Relaxed crystal structures

Ti4V3Co (Im-3m), relaxed in r2SCAN:
{"group": "Im-3m", "cell": {"a": 6.248}, "sites": [["Co", "2a", 0, 0, 0], ["V", "6b", 0, 0.5, 0.5], ["Ti", "8c", 0.25, 0.25, 0.25]]}

Hf2Nb5Co (P4/mmm), relaxed in r2SCAN:
{"group": "P4/mmm", "cell": {"a": 3.283, "c": 13.326}, "sites": [["Co", "1a", 0, 0, 0], ["Hf", "2h", 0.5, 0.5, 0.1165], ["Nb", "2g", 0, 0, 0.2555], ["Nb", "2h", 0.5, 0.5, 0.3739], ["Nb", "1b", 0, 0, 0.5]]}

Ti6CoIr (Pm-3), relaxed in r2SCAN:
{"group": "Pm-3", "cell": {"a": 4.965}, "sites": [["Co", "1a", 0, 0, 0], ["Ir", "1b", 0.5, 0.5, 0.5], ["Ti", "6f", 0.2462, 0, 0.5]]}

Nb4CoNi (P4/mcc), relaxed in r2SCAN:
{"group": "P4/mcc", "cell": {"a": 6.145, "c": 4.926}, "sites": [["Co", "2a", 0, 0, 0.25], ["Ni", "2c", 0.5, 0.5, 0.25], ["Nb", "8m", 0.1564, 0.6621, 0]]}

MoTc6Co (P-6m2), relaxed in r2SCAN:
{"group": "P-6m2", "cell": {"a": 5.432, "c": 4.362}, "sites": [["Co", "1a", 0, 0, 0], ["Mo", "1d", "1/3", "2/3", 0.5], ["Tc", "3j", 0.5034, 0.4966, 0], ["Tc", "3k", 0.837, 0.163, 0.5]]}

V6CoAl (Pm-3), relaxed in r2SCAN:
{"group": "Pm-3", "cell": {"a": 4.691}, "sites": [["Co", "1a", 0, 0, 0], ["Al", "1b", 0.5, 0.5, 0.5], ["V", "6f", 0.2432, 0, 0.5]]}

V12Co2GaSi (Fm-3), relaxed in r2SCAN:
{"group": "Fm-3", "cell": {"a": 9.329}, "sites": [["Ga", "4a", 0, 0, 0], ["Si", "4b", 0.5, 0.5, 0.5], ["Co", "8c", 0.25, 0.25, 0.25], ["V", "48h", 0, 0.2561, 0.1278]]}

V6CoGa (P4/mmm), relaxed in r2SCAN:
{"group": "P4/mmm", "cell": {"a": 4.195, "c": 5.983}, "sites": [["Ga", "1a", 0, 0, 0], ["Co", "1d", 0.5, 0.5, 0.5], ["V", "1b", 0, 0, 0.5], ["V", "1c", 0.5, 0.5, 0], ["V", "4i", 0, 0.5, 0.262]]}

V6CoGa (F4132), relaxed in r2SCAN:
{"group": "F4_132", "cell": {"a": 9.366}, "sites": [["Co", "8a", 0, 0, 0], ["Ga", "8b", 0.5, 0.5, 0.5], ["V", "48g", 0.125, 0.0025, 0.2475]]}

V6CoGa (P-4m2), relaxed in r2SCAN:
{"group": "P-4m2", "cell": {"a": 4.668, "c": 9.419}, "sites": [["V", "1a", 0, 0, 0], ["V", "1d", 0, 0, 0.5], ["V", "2e", 0, 0, 0.2368], ["V", "4k", 0.2425, 0.5, 0.369], ["V", "4k", 0.2528, 0.5, 0.8798], ["Co", "2g", 0, 0.5, 0.1223], ["Ga", "2g", 0, 0.5, 0.6254]]}
